Relaxed structures: SrCu3O4

A uniaxial stress strained SrCu3O4 along [010]. Positive strain is tensile. Indices refer to the conventional cell of the ordered crystal (Cmmm). The atoms and the rest of the lattice relaxed, so that the only stress is the imposed one.

SrCu3O4 (Cmmm), -0.5% uniaxial strain along [010], spin-polarized, relaxed in r2SCAN:
{"group": "Cmmm", "cell": {"a": 5.478, "b": 10.863, "c": 3.563}, "sites": [["Cu", "2c", 0, 0.5, 0.5], ["Cu", "4j", 0, 0.249, 0.5], ["O", "8q", 0.2476, 0.3741, 0.5], ["Sr", "2a", 0, 0, 0]]}

SrCu3O4 (Cmmm), -0.5% uniaxial strain along [010], spin-polarized, relaxed in PBEsol (doubtful):
{"group": "Cmmm", "cell": {"a": 5.445, "b": 10.816, "c": 3.565}, "sites": [["Cu", "2c", 0, 0.5, 0.5], ["Cu", "4j", 0, 0.2496, 0.5], ["O", "8q", 0.2493, 0.1266, 0.5], ["Sr", "2a", 0, 0, 0]]}

SrCu3O4 (Cmmm), -1% uniaxial strain along [010], spin-polarized, relaxed in r2SCAN:
{"group": "Cmmm", "cell": {"a": 5.489, "b": 10.809, "c": 3.568}, "sites": [["Cu", "2c", 0, 0.5, 0.5], ["Cu", "4j", 0, 0.249, 0.5], ["O", "8q", 0.2478, 0.3741, 0.5], ["Sr", "2a", 0, 0, 0]]}

SrCu3O4 (Cmmm), -1% uniaxial strain along [010], spin-polarized, relaxed in PBEsol (doubtful):
{"group": "Cmmm", "cell": {"a": 5.457, "b": 10.762, "c": 3.57}, "sites": [["Cu", "2c", 0, 0.5, 0.5], ["Cu", "4j", 0, 0.2497, 0.5], ["O", "8q", 0.249, 0.1264, 0.5], ["Sr", "2a", 0, 0, 0]]}

SrCu3O4 (Cmmm), -1.5% uniaxial strain along [010], spin-polarized, relaxed in r2SCAN:
{"group": "Cmmm", "cell": {"a": 5.499, "b": 10.754, "c": 3.572}, "sites": [["Cu", "2c", 0, 0.5, 0.5], ["Cu", "4j", 0, 0.249, 0.5], ["O", "8q", 0.248, 0.3742, 0.5], ["Sr", "2a", 0, 0, 0]]}

SrCu3O4 (Cmmm), -1.5% uniaxial strain along [010], spin-polarized, relaxed in PBEsol (doubtful):
{"group": "Cmmm", "cell": {"a": 5.469, "b": 10.707, "c": 3.576}, "sites": [["Cu", "2c", 0, 0.5, 0.5], ["Cu", "4j", 0, 0.2498, 0.5], ["O", "8q", 0.2488, 0.1263, 0.5], ["Sr", "2a", 0, 0, 0]]}

SrCu3O4 (Cmmm), -1.5% uniaxial strain along [010], other dimensions held, spin-polarized, relaxed in r2SCAN:
{"group": "Cmmm", "cell": {"a": 5.468, "b": 10.754, "c": 3.558}, "sites": [["Cu", "2c", 0, 0.5, 0.5], ["Cu", "4j", 0, 0.249, 0.5], ["O", "8q", 0.2483, 0.3743, 0.5], ["Sr", "2a", 0, 0, 0]]}

SrCu3O4 (Cmmm), -1.5% uniaxial strain along [010], other dimensions held, spin-polarized, relaxed in PBEsol (doubtful):
{"group": "Cmmm", "cell": {"a": 5.433, "b": 10.707, "c": 3.56}, "sites": [["Cu", "2c", 0, 0.5, 0.5], ["Cu", "4j", 0, 0.2499, 0.5], ["O", "8q", 0.2484, 0.1262, 0.5], ["Sr", "2a", 0, 0, 0]]}
